Relaxed structures: Cu(001) on TiO2(110) (rutile structure)

The metal film is strained to fit the substrate, and the learned potential PET-MAD placed it. DFT then relaxed the substrate's upper half and the film's two nearest planes, with the rest of the film rigid.

The substrate's slab alone (24 O and 12 Ti atoms), relaxed in r2SCAN+rVV10:
36
Lattice="0 -5.9037 0 6.4818 -2.9518 0 0 0 27.142" pbc="T T F"
O 3.243 -5.894 5.5
O 3.243 -2.942 5.5
Ti 3.243 -7.364 6.579
O 5.283 -7.371 6.554
O 1.203 -4.42 6.556
Ti 3.243 -4.412 6.579
O 5.283 -4.42 6.554
O 1.203 -1.468 6.556
Ti 0.002 -5.902 6.844
Ti 0.002 -2.95 6.844
O 3.243 -5.902 8.021
O 3.243 -2.95 8.021
O 0 -5.902 8.69
O 0 -2.95 8.69
O 4.509 -7.38 9.963
Ti 3.241 -5.904 9.963
Ti 0 -4.428 9.963
O 1.972 -4.428 9.963
O 4.509 -4.428 9.963
Ti 3.241 -2.952 9.963
Ti 0 -1.476 9.963
O 1.972 -1.476 9.963
O 0 -5.902 11.236
O 0 -2.95 11.236
O 3.242 -5.909 11.905
O 3.242 -2.957 11.905
Ti 0.001 -5.9 13.083
Ti 0.001 -2.948 13.083
Ti 3.242 -7.361 13.347
Ti 3.242 -4.409 13.347
O 5.282 -7.376 13.371
O 1.203 -4.425 13.37
O 5.282 -4.425 13.371
O 1.203 -1.473 13.37
O 3.242 -5.897 14.428
O 3.242 -2.945 14.428

The strained film alone (24 Cu atoms), relaxed in r2SCAN+rVV10:
24
Lattice="0 -5.9037 0 6.4818 -2.9518 0 0 0 27.142" pbc="T T F"
Cu 4.587 -6.192 16.603
Cu 1.346 -4.716 16.603
Cu 3.507 -3.732 16.603
Cu 5.668 -2.748 16.603
Cu 0.266 -2.256 16.603
Cu 2.427 -1.272 16.603
Cu 6.208 -6.93 18.328
Cu 2.967 -5.454 18.328
Cu 5.128 -4.47 18.328
Cu 1.887 -2.994 18.328
Cu 4.047 -2.01 18.328
Cu 0.806 -0.534 18.328
Cu 4.587 -6.192 20.134
Cu 1.346 -4.716 20.134
Cu 3.506 -3.732 20.134
Cu 5.667 -2.748 20.134
Cu 0.265 -2.256 20.134
Cu 2.426 -1.272 20.134
Cu 6.207 -6.93 21.914
Cu 2.966 -5.454 21.914
Cu 5.127 -4.47 21.914
Cu 1.886 -2.994 21.914
Cu 4.046 -2.01 21.914
Cu 0.806 -0.534 21.914
